Relaxed crystal structures

Sr4RuNbO8 (Cmmm), relaxed in r2SCAN:
{"group": "Cmmm", "cell": {"a": 5.64, "b": 12.631, "c": 5.565}, "sites": [["Sr", "4i", 0, 0.3532, 0], ["Sr", "4j", 0, 0.1437, 0.5], ["Ru", "2a", 0, 0, 0], ["Nb", "2c", 0.5, 0, 0.5], ["O", "4i", 0, 0.163, 0], ["O", "4j", 0, 0.3387, 0.5], ["O", "8o", 0.2545, 0, 0.2529]]}

Sr3NiNb2O9 (P-3m1), relaxed in r2SCAN:
{"group": "P-3m1", "cell": {"a": 5.638, "c": 6.93}, "sites": [["Sr", "1a", 0, 0, 0], ["Sr", "2d", "1/3", "2/3", 0.3357], ["Ni", "1b", 0, 0, 0.5], ["Nb", "2d", "1/3", "2/3", 0.8189], ["O", "3e", 0.5, 0, 0], ["O", "6i", 0.1684, 0.8316, 0.6708]]}

Sr5FeMo4O15 (C2/m), relaxed in r2SCAN:
{"group": "C2/m", "cell": {"a": 16.754, "b": 5.628, "c": 6.874, "beta": 105.31}, "sites": [["Sr", "2a", 0, 0, 0], ["Sr", "4i", 0.1946, 0, 0.7872], ["Sr", "4i", 0.4053, 0, 0.603], ["Fe", "2c", 0, 0, 0.5], ["Mo", "4i", 0.2002, 0, 0.2988], ["Mo", "4i", 0.3985, 0, 0.1028], ["O", "2b", 0, 0.5, 0], ["O", "4f", 0.25, 0.25, 0.5], ["O", "4i", 0.1023, 0, 0.3979], ["O", "4i", 0.2997, 0, 0.1997], ["O", "8j", 0.051, 0.2531, 0.7022], ["O", "8j", 0.1505, 0.2502, 0.0978]]}

Sr3CoNbO7 (Aea2), relaxed in r2SCAN:
{"group": "Aea2", "cell": {"a": 5.479, "b": 5.478, "c": 21.551}, "sites": [["Sr", "4a", 0, 0, 0], ["Sr", "4a", 0, 0, 0.1646], ["Sr", "4a", 0, 0, 0.3746], ["Co", "4a", 0, 0, 0.5759], ["Nb", "4a", 0, 0, 0.7766], ["O", "4a", 0, 0, 0.4833], ["O", "4a", 0, 0, 0.6891], ["O", "4a", 0, 0, 0.8728], ["O", "8b", 0.1938, 0.1938, 0.2796], ["O", "8b", 0.2367, 0.2386, 0.5854]]}
